Relaxed point defects in InSCdAs (R3m)

Each is one defect in a periodic cell, named by the atoms that it adds and removes. Nearby atoms may have rearranged, and its site needn't be the most stable one. Unless it was free, the lattice is the bulk crystal's, which may come from another functional.

In in place of one S atom (As12Cd12In13S11, charge +1), relaxed in r2SCAN+rVV10:
48
Lattice="-8.4641 2.4434 -6.8762 -2.116 -8.5518 -6.8762 -10.5802 1.2217 6.8762" pbc="T T T"
Cd -10.549 -2.877 -10.191
In -11.148 -5.755 -10.014
As -6.265 -3.759 -7.801
As -14.784 -3.655 -7.805
As -8.399 0.037 -7.792
As -10.544 -3.609 -7.675
As -3.918 -7.547 -7.521
In -8.399 -4.935 -6.969
In -16.859 -4.878 -6.883
In -12.714 -4.86 -6.883
In -10.539 -1.093 -6.898
In -8.072 2.197 -6.305
S -12.663 -4.936 -4.368
S -8.465 -4.932 -4.437
S -4.285 -4.817 -4.398
S -10.604 -1.271 -4.372
S -18.931 -1.156 -4.387
S -14.799 -1.24 -4.393
S -6.37 -1.25 -4.445
S -16.776 -4.973 -4.341
Cd -6.449 1.307 -3.968
Cd -8.433 -2.496 -3.557
Cd -10.552 -6.128 -3.458
Cd -6.361 -6.117 -3.526
Cd -16.878 -2.536 -3.526
Cd -12.735 -2.523 -3.502
Cd -4.288 -2.38 -3.538
Cd -14.935 1.194 -3.517
Cd -11.334 0.907 -3.373
Cd -14.688 -6.177 -3.298
As -6.377 1.257 -1.203
As -12.676 -2.464 -0.891
As -8.453 -2.49 -0.948
As -4.234 -2.437 -0.932
As -14.812 1.227 -0.907
As -10.585 1.202 -0.868
As -10.568 -6.17 -0.84
In -4.184 0.059 -0.221
In -14.743 -3.806 -0.066
In -10.559 -3.705 -0.062
In -16.914 -0.093 -0.099
In -8.383 -0.043 -0.148
In -6.329 -3.66 -0.042
In -12.757 -0.043 0.015
S -4.434 0.046 2.357
S -8.447 0.052 2.386
S -12.695 -0.002 2.529
Cd -10.517 -1.121 3.339

In in place of one S atom (As12Cd12In13S11, charge -1), loosely relaxed in r2SCAN+rVV10:
48
Lattice="-8.4641 2.4434 -6.8762 -2.116 -8.5518 -6.8762 -10.5802 1.2217 6.8762" pbc="T T T"
In -10.159 -5.864 -13.03
Cd -10.615 -3.57 -10.86
In -10.818 -6.261 -10.2
As -10.544 -3.645 -8.007
As -14.745 -3.651 -7.817
As -6.343 -3.664 -7.833
As -3.966 -7.474 -7.597
As -8.455 0.303 -7.595
In -12.62 -4.87 -6.977
In -8.469 -4.889 -7.011
In -10.493 -1.195 -6.975
In -16.836 -4.863 -6.929
S -8.493 -4.902 -4.461
S -16.741 -4.91 -4.384
S -12.661 -4.894 -4.42
S -4.354 -4.803 -4.438
S -6.333 -1.378 -4.438
S -10.645 -1.323 -4.406
S -14.83 -1.234 -4.373
S -18.974 -1.05 -4.378
S -12.818 2.438 -4.41
Cd -6.27 1.135 -3.995
Cd -16.975 -2.469 -3.555
Cd -10.577 -6.108 -3.509
Cd -6.384 -6.112 -3.548
Cd -12.753 -2.502 -3.475
Cd -8.485 -2.471 -3.544
Cd -14.891 1.199 -3.477
Cd -14.692 -6.135 -3.351
Cd -4.29 -2.484 -3.407
Cd -11.121 0.912 -3.26
As -6.313 1.245 -1.135
As -10.485 -6.05 -0.895
As -12.718 -2.458 -0.856
As -8.419 -2.395 -0.936
As -14.84 1.214 -0.857
As -4.224 -2.441 -0.826
As -10.725 1.139 -0.676
In -14.853 -3.752 -0.098
In -17.025 0.004 -0.097
In -8.411 0.056 -0.102
In -4.167 0.06 -0.105
In -6.344 -3.665 -0.031
In -10.519 -3.594 -0.046
In -12.834 -0.075 0.174
S -8.453 0.032 2.456
S -12.756 -0.034 2.668
Cd -10.546 -1.105 3.526

In in place of one S atom (As12Cd12In13S11, charge -3), loosely relaxed in r2SCAN+rVV10:
48
Lattice="-8.4641 2.4434 -6.8762 -2.116 -8.5518 -6.8762 -10.5802 1.2217 6.8762" pbc="T T T"
In -10.54 -6.073 -13.003
Cd -10.484 -3.49 -10.669
In -10.581 -6.118 -10.237
As -10.564 -3.529 -7.869
As -14.778 -3.655 -7.797
As -6.356 -3.668 -7.788
As -4.068 -7.455 -7.7
As -8.488 0.21 -7.692
In -12.616 -4.911 -7.022
In -8.515 -4.914 -7.031
In -16.942 -4.835 -6.99
In -4.27 -4.985 -6.943
In -6.451 -1.203 -6.944
In -10.497 -1.194 -6.814
S -16.696 -4.858 -4.45
S -12.664 -4.939 -4.456
S -8.472 -4.892 -4.455
S -4.3 -4.837 -4.404
S -6.335 -1.312 -4.405
S -14.833 -1.236 -4.377
S -18.901 -1.034 -4.449
S -10.684 -1.382 -4.285
S -12.881 2.43 -4.28
Cd -6.139 1.203 -3.777
Cd -10.741 1.122 -3.71
Cd -10.55 -6.094 -3.472
Cd -6.368 -6.1 -3.531
Cd -12.8 -2.562 -3.463
Cd -16.968 -2.466 -3.516
Cd -8.466 -2.464 -3.529
Cd -14.966 1.19 -3.468
Cd -14.724 -6.147 -3.426
Cd -4.295 -2.485 -3.412
As -6.22 1.167 -0.983
As -10.696 -6.176 -0.866
As -8.438 -2.415 -0.922
As -14.85 1.207 -0.852
As -10.696 1.157 -0.928
As -12.73 -2.468 -0.848
As -4.194 -2.423 -0.806
In -10.541 -3.703 -0.115
In -8.448 0.084 -0.145
In -6.328 -3.651 -0.045
In -12.743 -0.025 0.08
In -4.165 0.053 0.067
S -8.496 0.053 2.422
S -12.77 -0.044 2.599
Cd -10.572 -1.128 3.46

In in place of one S atom (As12Cd12In13S11, charge +2, atomic moments summing to 0.6 μB), loosely relaxed in r2SCAN+rVV10:
48
Lattice="-8.4641 2.4434 -6.8762 -2.116 -8.5518 -6.8762 -10.5802 1.2217 6.8762" pbc="T T T"
Cd -10.576 -2.991 -10.259
In -10.775 -5.999 -9.704
As -6.285 -3.738 -7.81
As -14.806 -3.636 -7.815
As -8.411 0.051 -7.755
As -10.569 -3.669 -7.716
As -3.987 -7.471 -7.58
In -16.875 -4.868 -6.907
In -12.76 -4.858 -6.879
In -8.394 -4.91 -6.924
In -10.552 -1.122 -6.949
In -8.231 2.288 -6.37
S -6.381 -1.286 -4.457
S -16.771 -4.919 -4.364
S -12.672 -4.932 -4.374
S -8.499 -4.931 -4.408
S -4.294 -4.83 -4.41
S -10.615 -1.296 -4.42
S -14.8 -1.222 -4.396
S -18.956 -1.128 -4.361
Cd -6.229 1.173 -3.876
Cd -4.255 -2.384 -3.564
Cd -6.375 -6.105 -3.533
Cd -16.89 -2.478 -3.531
Cd -12.747 -2.518 -3.517
Cd -8.472 -2.495 -3.547
Cd -11.26 0.92 -3.459
Cd -14.925 1.21 -3.534
Cd -10.586 -6.124 -3.43
Cd -14.695 -6.169 -3.349
As -6.402 1.25 -1.119
As -4.242 -2.44 -0.961
As -12.663 -2.457 -0.909
As -8.459 -2.497 -0.946
As -14.815 1.244 -0.927
As -10.563 1.229 -0.931
As -10.595 -6.154 -0.794
In -4.175 0.032 -0.199
In -14.752 -3.744 -0.069
In -16.909 -0.071 -0.116
In -8.425 -0.074 -0.102
In -10.561 -3.686 -0.029
In -6.33 -3.651 -0.038
In -12.763 -0.035 -0.035
S -8.467 0.062 2.416
S -4.407 0.056 2.359
S -12.688 0.017 2.485
Cd -10.54 -1.092 3.368

In in place of one S atom (As12Cd12In13S11, charge -2, atomic moments summing to 0.6 μB), loosely relaxed in r2SCAN+rVV10:
48
Lattice="-8.4641 2.4434 -6.8762 -2.116 -8.5518 -6.8762 -10.5802 1.2217 6.8762" pbc="T T T"
In -10.8 -6.234 -10.773
Cd -10.584 -3.554 -10.693
As -10.552 -3.58 -7.898
As -6.348 -3.661 -7.823
As -14.734 -3.642 -7.79
As -4.1 -7.407 -7.681
As -8.468 0.16 -7.678
In -16.846 -4.871 -6.954
In -12.602 -4.874 -6.965
In -8.489 -4.899 -7.025
In -4.276 -4.937 -6.923
In -6.417 -1.227 -6.922
In -10.51 -1.22 -6.826
In -20.89 -4.723 -6.566
S -8.436 -4.87 -4.47
S -16.762 -4.894 -4.425
S -12.68 -4.921 -4.402
S -4.335 -4.789 -4.398
S -6.317 -1.359 -4.397
S -14.85 -1.246 -4.361
S -18.96 -1.077 -4.425
S -10.688 -1.378 -4.297
S -12.882 2.425 -4.291
Cd -6.256 1.161 -3.806
Cd -10.531 -6.078 -3.577
Cd -6.359 -6.116 -3.527
Cd -17 -2.491 -3.55
Cd -8.475 -2.45 -3.525
Cd -14.747 -6.131 -3.398
Cd -12.807 -2.542 -3.446
Cd -4.28 -2.469 -3.353
Cd -14.952 1.172 -3.445
Cd -10.922 1.019 -3.349
As -10.46 -6.05 -0.984
As -6.261 1.204 -1.015
As -8.409 -2.382 -0.911
As -12.719 -2.457 -0.834
As -4.183 -2.412 -0.765
As -14.826 1.195 -0.833
As -10.682 1.165 -0.723
In -10.516 -3.619 -0.076
In -8.409 0.08 -0.081
In -6.322 -3.646 -0.021
In -4.195 0.063 0.055
In -12.761 -0.049 0.154
S -8.486 0.03 2.479
S -12.752 -0.036 2.662
Cd -10.566 -1.159 3.482

In in place of one As atom (As11Cd12In13S12, charge -2), loosely relaxed in r2SCAN+rVV10:
48
Lattice="-8.4641 2.4434 -6.8762 -2.116 -8.5518 -6.8762 -10.5802 1.2217 6.8762" pbc="T T T"
S -10.657 -6.155 -11.105
Cd -10.568 -3.655 -10.416
As -14.764 -3.651 -7.814
As -10.554 -3.729 -7.805
As -6.202 -3.58 -7.793
As -4.283 -7.395 -7.705
As -8.552 -0.021 -7.706
In -12.7 -4.926 -7.002
In -8.33 -4.809 -7.032
In -10.618 -1.309 -6.922
In -16.94 -4.72 -6.824
In -8.478 2.427 -6.773
S -12.759 -4.869 -4.495
S -8.392 -4.844 -4.525
S -4.222 -4.89 -4.397
S -10.616 -1.265 -4.387
S -14.787 -1.205 -4.413
S -6.345 -1.206 -4.397
S -12.748 2.436 -4.386
S -16.855 -4.895 -4.271
S -19.018 -1.158 -4.279
Cd -10.564 -6.099 -3.739
Cd -6.375 -6.103 -3.537
Cd -12.731 -2.494 -3.461
Cd -8.47 -2.464 -3.54
Cd -16.901 -2.423 -3.518
Cd -4.239 -2.446 -3.521
Cd -14.87 1.22 -3.462
Cd -10.679 1.163 -3.489
Cd -6.331 1.231 -3.532
Cd -14.749 -6.141 -3.436
In -10.662 -6.163 -1.122
As -12.58 -2.501 -0.856
As -8.431 -2.405 -0.94
As -4.212 -2.431 -0.908
As -10.68 1.163 -0.89
As -6.382 1.274 -0.922
As -14.804 1.355 -0.857
In -14.722 -3.706 -0.075
In -6.327 -3.649 -0.094
In -12.827 -0.074 -0.058
In -8.497 0.019 -0.122
In -16.918 0.1 -0.076
In -10.444 -3.763 0.041
In -4.313 0.011 -0.045
S -8.482 -0.067 2.384
S -12.708 -0.006 2.498
Cd -10.582 -1.156 3.439

In in place of one As atom (As11Cd12In13S12, charge -1, atomic moments summing to 0.6 μB), loosely relaxed in r2SCAN+rVV10:
48
Lattice="-8.4641 2.4434 -6.8762 -2.116 -8.5518 -6.8762 -10.5802 1.2217 6.8762" pbc="T T T"
In -10.56 -6.098 -13.563
S -10.604 -6.124 -11.066
Cd -10.58 -3.616 -10.379
As -14.897 -3.667 -7.806
As -10.591 -3.643 -7.78
As -6.296 -3.636 -7.817
As -4.184 -7.349 -7.719
As -8.457 0.05 -7.719
In -12.76 -4.859 -7.021
In -8.427 -4.866 -7.044
In -10.57 -1.214 -6.911
In -17.016 -4.906 -6.799
S -8.414 -4.857 -4.538
S -12.757 -4.843 -4.51
S -4.24 -4.887 -4.391
S -14.782 -1.205 -4.41
S -10.585 -1.234 -4.383
S -6.351 -1.231 -4.391
S -12.707 2.444 -4.383
S -16.855 -4.912 -4.268
S -19.027 -1.15 -4.267
Cd -10.584 -6.107 -3.82
Cd -14.724 -6.132 -3.462
Cd -6.391 -6.097 -3.535
Cd -12.704 -2.473 -3.494
Cd -8.474 -2.485 -3.534
Cd -16.891 -2.426 -3.543
Cd -4.238 -2.447 -3.523
Cd -14.839 1.229 -3.496
Cd -10.654 1.177 -3.474
Cd -6.302 1.195 -3.502
In -10.602 -6.119 -1.188
As -8.508 -2.514 -0.928
As -12.67 -2.423 -0.885
As -4.221 -2.436 -0.908
As -14.782 1.237 -0.886
As -10.601 1.21 -0.882
As -6.336 1.2 -0.904
In -14.783 -3.652 -0.059
In -6.35 -3.666 -0.075
In -8.473 -0.067 -0.141
In -16.901 0.019 -0.061
In -12.723 -0.013 -0.032
In -4.219 0.005 -0.036
In -10.642 -3.728 0.078
S -8.456 -0.073 2.37
S -12.695 0 2.513
Cd -10.558 -1.138 3.414

In in place of one Cd atom (As12Cd11In13S12, charge +1), relaxed in r2SCAN+rVV10:
48
Lattice="-8.4641 2.4434 -6.8762 -2.116 -8.5518 -6.8762 -10.5802 1.2217 6.8762" pbc="T T T"
S -10.566 -6.101 -11.292
Cd -10.588 -3.662 -10.421
As -4.233 -7.316 -7.799
As -14.789 -3.657 -7.77
As -10.572 -3.652 -7.803
As -6.359 -3.669 -7.774
As -8.455 -0.011 -7.804
In -12.663 -4.898 -6.954
In -16.875 -4.917 -6.933
In -8.478 -4.896 -6.946
In -10.577 -1.212 -6.934
S -16.922 -4.885 -4.409
S -12.633 -4.923 -4.373
S -8.518 -4.922 -4.363
S -4.249 -4.89 -4.39
S -19.04 -1.22 -4.408
S -14.815 -1.229 -4.384
S -10.576 -1.222 -4.402
S -6.359 -1.234 -4.389
S -12.694 2.44 -4.401
Cd -14.834 -6.132 -3.527
In -10.579 -6.112 -3.467
Cd -6.334 -6.14 -3.506
Cd -16.94 -2.451 -3.515
Cd -4.243 -2.45 -3.528
Cd -12.686 -2.424 -3.526
Cd -8.479 -2.425 -3.506
Cd -14.79 1.206 -3.525
Cd -10.569 1.226 -3.545
Cd -6.348 1.215 -3.542
As -10.57 -6.106 -0.874
As -12.716 -2.445 -0.92
As -8.446 -2.435 -0.894
As -4.227 -2.44 -0.917
As -14.821 1.206 -0.919
As -10.585 1.216 -0.928
As -6.332 1.22 -0.925
In -10.583 -3.61 -0.057
In -12.696 -0.001 -0.058
In -8.454 0.027 -0.082
In -4.219 -0.002 -0.057
In -14.824 -3.662 -0.04
In -6.329 -3.655 -0.036
In -16.932 -0.006 -0.038
S -12.701 -0.003 2.471
S -8.46 0.066 2.5
Cd -10.607 -1.227 3.342
In -10.616 1.197 6.812

S in place of one As atom (As23Cd24In24S25, charge +1), relaxed in r2SCAN+rVV10:
96
Lattice="12.6962 7.3302 0 12.6962 -7.3302 0 -4.2321 4.8868 -13.7525" pbc="T T T"
S 8.451 -2.438 -11.272
S 2.157 1.234 -11.301
S 6.318 1.236 -11.298
S 10.565 1.227 -11.272
S 14.805 1.199 -11.273
S 4.231 4.844 -11.303
S -0.012 4.89 -11.264
S 8.477 4.9 -11.259
S 12.712 4.895 -11.28
S 16.931 4.868 -11.263
S 6.348 8.534 -11.272
S 10.597 8.563 -11.274
Cd 4.237 -0.028 -10.38
Cd 8.446 0.005 -10.401
Cd 12.676 0.004 -10.383
Cd 14.808 3.645 -10.4
Cd 19.049 3.647 -10.39
Cd -2.132 3.672 -10.388
Cd 2.097 3.67 -10.392
Cd 6.366 3.673 -10.394
Cd 10.597 3.672 -10.4
Cd 4.229 7.306 -10.412
Cd 8.479 7.347 -10.386
Cd 12.715 7.339 -10.412
As 10.574 -3.662 -7.775
As 4.238 -0.007 -7.77
As 8.455 0.003 -7.785
As 12.681 -0.003 -7.768
As 16.924 -0.01 -7.8
As 2.113 3.665 -7.788
As 6.345 3.666 -7.79
As 10.582 3.668 -7.789
As 14.806 3.661 -7.79
As 19.043 3.662 -7.776
As 8.465 7.344 -7.771
As 12.701 7.335 -7.8
In 6.358 -1.231 -6.908
In 10.567 -1.224 -6.909
In 14.811 -1.222 -6.928
In 0.001 2.442 -6.929
In 4.233 2.443 -6.931
In 8.468 2.448 -6.933
In 12.696 2.443 -6.922
In 16.924 2.434 -6.94
In 21.162 2.453 -6.903
In 6.35 6.109 -6.934
In 10.587 6.111 -6.936
In 14.811 6.104 -6.931
S 12.701 -4.89 -4.395
S 6.362 -1.234 -4.354
S 10.563 -1.231 -4.355
S 14.814 -1.226 -4.394
S 19.043 -1.228 -4.399
S 4.231 2.443 -4.397
S 8.464 2.446 -4.399
S 12.696 2.443 -4.389
S 16.923 2.433 -4.403
S 21.162 2.457 -4.35
S 10.585 6.106 -4.4
S 14.809 6.106 -4.397
Cd 16.912 4.872 -3.55
Cd 12.706 -2.452 -3.539
Cd 8.463 -2.446 -3.524
Cd 16.928 -2.446 -3.525
Cd 2.119 1.217 -3.53
Cd 6.346 1.234 -3.547
Cd 10.578 1.235 -3.54
Cd 14.807 1.216 -3.53
Cd 19.03 1.209 -3.55
Cd 23.29 1.21 -3.543
Cd 8.466 4.89 -3.533
Cd 12.695 4.885 -3.522
S 8.47 -2.445 -0.864
As 12.681 -2.413 -0.923
As 16.93 -2.44 -0.908
As 2.103 1.231 -0.914
As 6.333 1.197 -0.93
As 10.595 1.189 -0.925
As 14.829 1.233 -0.914
As 19.082 1.226 -0.932
As 23.249 1.221 -0.926
As 8.465 4.87 -0.916
As 12.695 4.884 -0.906
As 16.949 4.913 -0.931
In 10.62 -3.688 -0.051
In 8.462 0.037 -0.053
In 16.95 0.012 -0.051
In 19.017 3.647 -0.054
In 14.805 -3.659 -0.043
In 4.212 0.015 -0.029
In 12.728 0.018 -0.023
In 21.167 -0.03 -0.028
In 10.581 3.645 -0.044
In 6.352 3.652 -0.044
In 14.833 3.675 -0.045
In 12.691 7.334 -0.043

As in place of one S atom (As25Cd24In24S23, charge -1), relaxed in r2SCAN+rVV10:
96
Lattice="12.6962 7.3302 0 12.6962 -7.3302 0 -4.2321 4.8868 -13.7525" pbc="T T T"
In 8.467 -2.437 -13.739
S 2.126 1.215 -11.27
S 14.801 1.212 -11.267
S 6.329 1.264 -11.267
S 10.599 1.265 -11.273
S 0.046 4.878 -11.272
S 4.232 4.884 -11.275
S 8.463 4.899 -11.268
S 12.695 4.887 -11.275
S 16.876 4.882 -11.26
S 6.315 8.513 -11.261
S 10.606 8.513 -11.268
As 8.463 -2.444 -11.201
Cd 4.244 -0.006 -10.405
Cd 8.463 0.003 -10.425
Cd 12.677 -0.014 -10.415
Cd 14.787 3.65 -10.395
Cd -2.117 3.661 -10.423
Cd 2.13 3.655 -10.403
Cd 6.348 3.684 -10.399
Cd 10.577 3.683 -10.402
Cd 19.038 3.668 -10.422
Cd 4.209 7.314 -10.39
Cd 8.46 7.346 -10.406
Cd 12.71 7.32 -10.401
As 10.6 -3.672 -7.791
As 4.244 -0.001 -7.786
As 8.465 0.029 -7.787
As 12.682 -0.008 -7.796
As 16.915 0.006 -7.773
As 14.809 3.649 -7.779
As 2.116 3.658 -7.787
As 6.365 3.679 -7.784
As 10.57 3.674 -7.787
As 19.021 3.659 -7.786
As 8.463 7.348 -7.788
As 12.707 7.337 -7.784
In 6.374 -1.231 -6.932
In 10.561 -1.232 -6.933
In 14.801 -1.226 -6.924
In 0 2.447 -6.904
In 4.25 2.447 -6.939
In 8.47 2.444 -6.894
In 12.685 2.433 -6.932
In 16.935 2.447 -6.892
In 21.161 2.475 -6.942
In 6.353 6.122 -6.922
In 10.581 6.121 -6.932
In 14.825 6.1 -6.934
S 12.709 -4.896 -4.375
S 6.346 -1.219 -4.39
S 10.581 -1.218 -4.391
S 14.807 -1.229 -4.389
S 19.05 -1.218 -4.388
S 12.689 2.424 -4.405
S 16.915 2.432 -4.358
S 4.253 2.454 -4.411
S 8.469 2.47 -4.361
S 21.148 2.453 -4.406
S 10.584 6.112 -4.402
S 14.813 6.1 -4.402
Cd 12.687 -2.45 -3.511
Cd 8.463 -2.442 -3.52
Cd 16.93 -2.441 -3.518
Cd 2.139 1.219 -3.539
Cd 6.354 1.223 -3.519
Cd 10.574 1.22 -3.508
Cd 14.797 1.212 -3.504
Cd 19.049 1.226 -3.51
Cd 23.261 1.23 -3.537
Cd 8.472 4.907 -3.488
Cd 12.693 4.87 -3.534
Cd 16.928 4.886 -3.513
As 12.693 -2.45 -0.898
As 8.468 -2.445 -0.906
As 16.924 -2.441 -0.907
As 2.103 1.215 -0.946
As 6.346 1.22 -0.909
As 10.579 1.23 -0.897
As 14.807 1.229 -0.895
As 19.051 1.223 -0.899
As 23.285 1.217 -0.942
As 8.469 4.896 -0.877
As 12.692 4.905 -0.939
As 16.918 4.895 -0.899
In 8.467 -0.001 -0.052
In 16.931 0.004 -0.052
In 19.042 3.671 -0.051
In 10.582 -3.693 -0.041
In 14.816 -3.691 -0.048
In 4.213 0.018 -0.046
In 12.696 -0.005 -0.046
In 21.187 0.019 -0.03
In 6.351 3.665 -0.047
In 10.606 3.678 -0.031
In 14.788 3.684 -0.042
